Relaxed structures: MgCl2 on PdSe2

In the stack, the two sheets are strained by up to about 3% to share a cell.

The stack (Cl30Mg15Pd10Se20), relaxed in r2SCAN+rVV10:
75
Lattice="12.8859 0 0 0.4343 13.013 0 0 0 21.6737" pbc="T T F"
Se 6.213 0.913 7.023
Se 11.23 1.638 7.02
Se 1.143 3.52 7.008
Se 6.165 4.24 7.016
Se 8.965 6.119 7.017
Se 1.095 6.845 7.019
Se 3.896 8.718 7.025
Se 8.92 9.447 7.01
Se 11.715 11.322 7.026
Se 3.851 12.05 7.01
Pd 3.909 1.3 7.766
Pd 7.815 2.602 7.769
Pd 11.727 3.901 7.766
Pd 2.746 5.205 7.765
Pd 6.66 6.501 7.762
Pd 10.568 7.807 7.768
Pd 1.594 9.108 7.769
Pd 5.499 10.407 7.764
Pd 9.409 11.709 7.77
Pd 13.317 13.011 7.766
Se 9.47 0.964 8.506
Se 1.598 1.697 8.477
Se 4.403 3.57 8.499
Se 9.421 4.301 8.496
Se 12.223 6.166 8.503
Se 4.354 6.893 8.498
Se 7.159 8.765 8.484
Se 12.176 9.498 8.501
Se 2.099 11.377 8.498
Se 7.099 12.098 8.494
Cl 11.215 0.75 11.912
Cl 1.797 1.61 11.942
Cl 5.259 2.481 11.919
Cl 8.714 3.346 11.919
Cl 12.186 4.216 11.909
Cl 2.764 5.09 11.903
Cl 6.227 5.955 11.902
Cl 9.697 6.822 11.905
Cl 0.276 7.698 11.91
Cl 3.735 8.565 11.911
Cl 7.204 9.432 11.937
Cl 10.663 10.298 11.912
Cl 1.236 11.159 11.923
Cl 4.716 12.027 11.907
Cl 8.187 12.901 11.918
Mg 0.301 0.17 13.306
Mg 3.788 1.037 13.304
Mg 7.243 1.902 13.305
Mg 10.7 2.772 13.302
Mg 1.295 3.641 13.304
Mg 4.752 4.505 13.301
Mg 8.21 5.376 13.301
Mg 11.691 6.243 13.3
Mg 2.262 7.114 13.3
Mg 5.717 7.978 13.303
Mg 9.202 8.846 13.303
Mg 12.656 9.712 13.303
Mg 3.23 10.581 13.302
Mg 6.709 11.449 13.304
Mg 10.168 12.314 13.303
Cl 5.763 0.457 14.684
Cl 9.226 1.324 14.686
Cl 12.689 2.195 14.681
Cl 3.274 3.064 14.683
Cl 6.735 3.928 14.684
Cl 10.199 4.797 14.677
Cl 0.783 5.664 14.68
Cl 4.244 6.528 14.682
Cl 7.709 7.396 14.678
Cl 11.178 8.265 14.682
Cl 1.754 9.131 14.685
Cl 5.217 10.001 14.681
Cl 8.688 10.87 14.685
Cl 12.149 11.733 14.686
Cl 2.729 12.601 14.68
